Relaxed point defects in Cu2AlBS4 (I-4)

Each is one defect in a periodic cell, named by the atoms that it adds and removes. Nearby atoms may have rearranged, and its site needn't be the most stable one. Unless it was free, the lattice is the bulk crystal's, which may come from another functional.

One S vacancy (Al6B6Cu12S23, charge +2), relaxed in r2SCAN:
47
Lattice="2.5609 -7.6827 -4.9261 2.5609 7.6827 -4.9261 7.6827 -2.5609 4.9261" pbc="T T T"
Cu 5.076 -2.546 -7.341
S 6.638 -1.221 -6.294
S 3.681 1.099 -6.313
S 3.688 -4 -6.235
Al 4.668 -0.698 -5.476
Al 5.073 -5.136 -4.861
Cu 7.71 -2.632 -4.903
Cu 2.658 -2.425 -4.909
Cu 2.563 7.667 -4.928
S 9.14 -1.464 -3.652
S 3.97 -6.582 -3.559
S 6.231 -3.688 -3.572
S 11.351 -3.708 -3.615
S 4 3.649 -3.612
S 4.029 -1.33 -3.464
B 5.115 -7.704 -2.504
Cu 2.56 -5.108 -2.471
B 5.139 -2.551 -2.452
B 10.217 -2.561 -2.52
Cu 7.629 -5.133 -2.385
Cu 2.512 0.07 -2.404
Cu 7.985 -0.242 -2.188
B 4.825 2.916 -2.139
S 9.103 -3.676 -1.355
S 9.12 1.46 -1.367
S 6.299 3.689 -1.401
S 9.133 -8.81 -1.335
S 6.233 -6.64 -1.321
S 4.003 -3.685 -1.335
S 1.144 -1.444 -1.328
S 6.266 -1.387 -1.341
S 3.999 1.493 -1.308
Cu 5.516 -4.897 -0.279
Al 7.729 -7.675 -0.001
Al 2.585 -2.546 0
Al 7.683 -2.536 0.011
Cu 5.147 0.041 0.014
Cu 10.182 -0.048 -0.036
Al 7.667 2.506 0.01
S 8.841 -6.217 1.323
S 3.694 -1.104 1.305
S 6.57 -3.962 1.377
S 8.796 -1.113 1.364
S 6.543 1.147 1.386
B 7.72 -5.109 2.447
Cu 5.13 -2.492 2.432
B 7.669 0.004 2.476

One S vacancy (Al6B6Cu12S23), relaxed in r2SCAN:
47
Lattice="2.5609 -7.6827 -4.9261 2.5609 7.6827 -4.9261 7.6827 -2.5609 4.9261" pbc="T T T"
Cu 5.082 -2.568 -7.416
B 7.705 -0.047 -7.406
Cu 5.149 2.544 -7.3
S 3.689 -4.014 -6.263
S 6.571 -1.177 -6.333
S 3.797 1.079 -6.156
Al 5.092 -5.12 -4.885
Cu 2.621 -2.516 -4.874
Cu 7.718 -2.461 -4.86
Al 5.589 0.168 -4.72
Cu 7.372 1.974 -4.625
S 4.001 -6.578 -3.581
S 6.26 -3.694 -3.584
S 11.367 -3.688 -3.592
S 4.124 -1.37 -3.61
S 3.996 3.668 -3.62
S 9.176 -1.391 -3.52
Cu 7.408 0.223 -2.852
B 5.137 -2.541 -2.457
Cu 2.583 -0.035 -2.528
B 10.212 2.533 -2.508
Cu 7.681 -5.119 -2.43
B 10.306 -2.544 -2.384
B 4.877 2.892 -2.196
S 9.101 -8.828 -1.365
S 1.106 -1.459 -1.377
S 6.299 -1.37 -1.417
S 9.028 1.405 -1.424
S 4.001 1.491 -1.352
S 6.245 -6.579 -1.342
S 4.054 -3.719 -1.284
S 9.135 -3.684 -1.317
S 6.258 3.742 -1.339
Al 2.58 -2.561 -0.059
Cu 10.184 -0.033 -0.052
Al 7.697 -7.684 0.001
Al 7.633 -2.585 -0.031
Cu 0.007 -0.006 -0.013
Cu 5.158 0.015 -0.029
Al 7.689 2.545 0.007
S 6.475 -4.108 1.248
S 8.836 -6.256 1.343
S 8.77 -1.162 1.332
S 3.699 -1.13 1.279
S 6.559 1.136 1.349
Cu 5.156 -2.567 2.369
B 7.676 -0.019 2.46

One S vacancy (Al6B6Cu12S23, charge -2), loosely relaxed in r2SCAN:
47
Lattice="2.5609 -7.6827 -4.9261 2.5609 7.6827 -4.9261 7.6827 -2.5609 4.9261" pbc="T T T"
Cu 5.17 -2.472 -7.379
B 7.66 -0.092 -7.399
Cu 5.136 2.552 -7.302
S 3.65 -3.964 -6.268
S 6.557 -1.06 -6.255
S 3.763 1.087 -6.203
Cu 7.747 -2.568 -5.06
Al 5.093 5.051 -4.972
Al 5.04 -5.082 -4.884
Cu 2.648 -2.406 -4.855
Cu 7.795 1.742 -4.485
Al 5.648 0.734 -3.887
S 3.979 -6.565 -3.586
S 11.353 -3.726 -3.615
S 6.223 -3.633 -3.623
S 9.186 -1.476 -3.626
S 4.168 -1.235 -3.575
S 3.877 3.701 -3.631
Cu 7.676 0.049 -2.727
B 4.883 2.392 -2.62
Cu 7.688 -5.055 -2.516
B 5.12 -2.479 -2.467
Cu 2.514 -0.056 -2.461
Cu 7.629 5.037 -2.52
B 10.335 -2.517 -2.435
S 6.164 3.528 -1.492
S 9.08 -8.831 -1.388
S 6.309 -6.573 -1.449
S 9.129 -3.662 -1.352
S 1.09 -1.469 -1.369
S 6.316 -1.361 -1.385
S 9.078 1.408 -1.405
S 4.057 -3.673 -1.319
S 3.831 1.447 -1.304
Cu 10.185 -0.054 -0.081
Al 7.641 2.576 -0.089
Al 7.672 -7.673 -0.023
Al 7.658 -2.582 -0.028
Cu 5.09 0.019 -0.031
Cu 10.224 5.12 -0.015
S 8.848 -6.241 1.314
S 6.51 -4.096 1.253
S 3.664 -1.176 1.266
S 8.758 -1.146 1.329
S 6.552 1.145 1.296
B 7.669 -5.152 2.42
B 7.654 0.007 2.447

One S vacancy (Al6B6Cu12S23, charge -4), loosely relaxed in r2SCAN:
47
Lattice="2.5609 -7.6827 -4.9261 2.5609 7.6827 -4.9261 7.6827 -2.5609 4.9261" pbc="T T T"
B 7.651 -0.154 -7.52
Cu 5.082 -2.467 -7.336
S 6.555 -1.065 -6.333
S 3.64 1.001 -6.313
S 3.575 -3.965 -6.228
Cu 5.666 2.148 -6.014
Cu 7.752 -2.536 -5.158
Al 5.146 4.715 -5.03
Al 10.099 0.116 -4.888
Al 4.968 -5.079 -4.834
Cu 2.603 -2.283 -4.808
Cu 7.827 1.77 -4.644
Al 5.748 1.062 -3.86
S 6.22 -3.538 -3.758
S 11.303 -3.75 -3.651
S 9.115 -1.5 -3.691
S 4.242 -1.045 -3.697
S 3.932 -6.591 -3.557
S 3.797 3.687 -3.489
Cu 7.741 0.142 -2.797
Cu 7.596 -4.999 -2.6
B 5.192 -2.283 -2.621
Cu 7.639 5.055 -2.555
B 10.223 -2.533 -2.53
Cu 2.523 -0.087 -2.478
B 4.844 2.42 -2.47
S 6.324 -6.616 -1.594
S 4.254 -3.511 -1.481
S 6.402 -1.245 -1.479
S 6.184 3.532 -1.452
S 9.025 -3.682 -1.396
S 9.128 1.404 -1.38
S 9.02 -8.809 -1.329
S 1.15 -1.542 -1.338
S 3.785 1.441 -1.213
Al 7.585 -2.559 -0.06
Cu 10.246 -0.107 -0.062
Al 7.65 2.519 -0.1
Cu 5.084 -0.06 -0.044
S 6.483 -4.089 1.248
S 3.623 -1.298 1.175
S 8.832 -6.211 1.312
S 6.529 1.12 1.289
S 8.716 -1.17 1.353
B 7.689 -5.14 2.411
B 7.6 -0.014 2.482
Cu 7.673 -2.598 4.878

One S vacancy (Al6B6Cu12S23, charge -3, atomic moments summing to 0.5 μB), loosely relaxed in r2SCAN:
47
Lattice="2.5609 -7.6827 -4.9261 2.5609 7.6827 -4.9261 7.6827 -2.5609 4.9261" pbc="T T T"
B 7.693 -0.156 -7.464
Cu 5.125 -2.494 -7.408
S 3.615 -3.953 -6.257
S 6.57 -1.11 -6.333
Cu 5.727 1.884 -6.285
S 3.625 1.032 -6.232
Cu 7.715 -2.568 -5.075
Al 5.093 4.994 -5.012
Al 4.985 -5.076 -4.848
Cu 2.617 -2.345 -4.833
Cu 7.739 1.861 -4.678
Al 5.7 0.972 -3.908
S 6.194 -3.594 -3.659
S 9.131 -1.469 -3.678
S 11.312 -3.725 -3.635
S 4.202 -1.136 -3.643
S 3.873 3.691 -3.623
S 3.974 -6.592 -3.53
Cu 7.706 0.135 -2.793
Cu 7.631 -5.037 -2.548
B 10.245 -2.519 -2.491
B 5.126 -2.378 -2.527
Cu 2.526 -0.047 -2.483
B 4.877 2.414 -2.527
Cu 7.64 5.043 -2.536
S 6.35 -6.633 -1.512
S 6.163 3.549 -1.458
S 9.069 -8.823 -1.361
S 9.057 -3.674 -1.384
S 4.103 -3.599 -1.375
S 1.094 -1.462 -1.376
S 6.349 -1.298 -1.442
S 9.08 1.433 -1.418
S 3.795 1.468 -1.255
Al 7.613 -2.557 -0.056
Cu 5.101 0.01 -0.056
Cu 10.159 -0.044 -0.084
Al 7.635 2.56 -0.097
Al 7.658 -7.631 0.009
Cu 10.233 5.121 -0.004
S 6.48 -4.072 1.233
S 3.684 -1.224 1.213
S 8.83 -6.213 1.32
S 8.732 -1.146 1.33
S 6.543 1.143 1.295
B 7.664 -5.133 2.385
B 7.632 0.002 2.459

One S vacancy (Al6B6Cu12S23, charge -1, atomic moments summing to 0.5 μB), loosely relaxed in r2SCAN:
47
Lattice="2.5609 -7.6827 -4.9261 2.5609 7.6827 -4.9261 7.6827 -2.5609 4.9261" pbc="T T T"
Cu 5.117 -2.565 -7.458
B 7.711 -0.06 -7.407
Cu 5.148 2.538 -7.295
S 3.694 -4.003 -6.271
S 6.577 -1.173 -6.33
S 3.798 1.077 -6.147
Al 5.114 5.085 -4.967
Al 5.108 -5.126 -4.906
Cu 2.628 -2.514 -4.878
Cu 7.735 -2.456 -4.856
Al 5.618 0.193 -4.712
Cu 7.374 2.017 -4.652
S 4.011 -6.57 -3.576
S 6.256 -3.687 -3.589
S 11.37 -3.689 -3.594
S 4.13 -1.363 -3.615
S 3.997 3.677 -3.612
S 9.194 -1.382 -3.506
Cu 7.373 0.288 -2.861
Cu 7.694 -5.12 -2.454
B 5.142 -2.537 -2.466
Cu 2.597 -0.027 -2.499
B 10.212 2.533 -2.514
B 10.319 -2.539 -2.393
B 5.011 2.703 -2.327
S 9.111 -8.829 -1.37
S 6.268 -6.586 -1.359
S 1.112 -1.464 -1.384
S 6.308 -1.367 -1.427
S 9.031 1.408 -1.433
S 4.057 -3.713 -1.286
S 9.14 -3.681 -1.324
S 3.976 1.474 -1.333
S 6.233 3.737 -1.309
Al 7.701 -7.696 -0.004
Al 7.642 -2.573 -0.038
Cu 0.02 -0.006 -0.011
Cu 5.15 0.006 -0.032
Cu 10.197 -0.003 -0.046
Al 7.679 2.578 -0.028
S 6.488 -4.096 1.239
S 8.839 -6.258 1.333
S 3.697 -1.151 1.276
S 8.778 -1.159 1.326
S 6.577 1.136 1.327
Cu 5.133 -2.597 2.407
B 7.686 -0.011 2.453

One S vacancy (Al6B6Cu12S23, charge +1, atomic moments summing to 0.5 μB), loosely relaxed in r2SCAN:
47
Lattice="2.5609 -7.6827 -4.9261 2.5609 7.6827 -4.9261 7.6827 -2.5609 4.9261" pbc="T T T"
Cu 5.116 2.567 -7.382
Cu 5.115 -2.504 -7.316
S 6.659 -1.186 -6.256
S 3.665 1.105 -6.298
S 3.697 -4.001 -6.234
Al 4.679 -0.677 -5.467
Al 5.118 -5.156 -4.901
Cu 7.715 -2.633 -4.88
Cu 2.655 -2.418 -4.923
Al 5.107 5.114 -4.9
S 3.974 -6.569 -3.564
S 6.22 -3.69 -3.57
S 11.335 -3.694 -3.606
S 9.127 -1.433 -3.634
S 3.977 3.692 -3.576
S 4.014 -1.343 -3.466
B 5.117 -7.699 -2.507
B 5.128 -2.566 -2.455
B 10.205 -2.54 -2.516
Cu 7.634 -5.127 -2.407
Cu 2.519 0.075 -2.389
B 5.033 2.663 -2.384
Cu 7.655 5.159 -2.437
Cu 7.907 -0.171 -2.233
S 9.08 -3.664 -1.355
S 9.115 1.46 -1.358
S 6.254 3.684 -1.356
S 9.129 -8.801 -1.344
S 6.24 -6.622 -1.328
S 3.984 -3.683 -1.323
S 1.137 -1.447 -1.335
S 6.258 -1.406 -1.34
S 4.007 1.474 -1.331
Cu 5.416 -4.96 -0.208
Al 7.727 -7.673 -0.003
Al 7.67 -2.537 0.025
Cu 5.136 0.033 0.001
Cu 10.216 -0.004 -0.012
Al 7.645 2.542 -0.024
Cu 10.24 5.111 0
S 8.843 -6.213 1.322
S 3.691 -1.117 1.316
S 6.551 -3.968 1.376
S 8.8 -1.108 1.354
S 6.548 1.144 1.362
B 7.704 -5.114 2.449
B 7.675 0.016 2.466
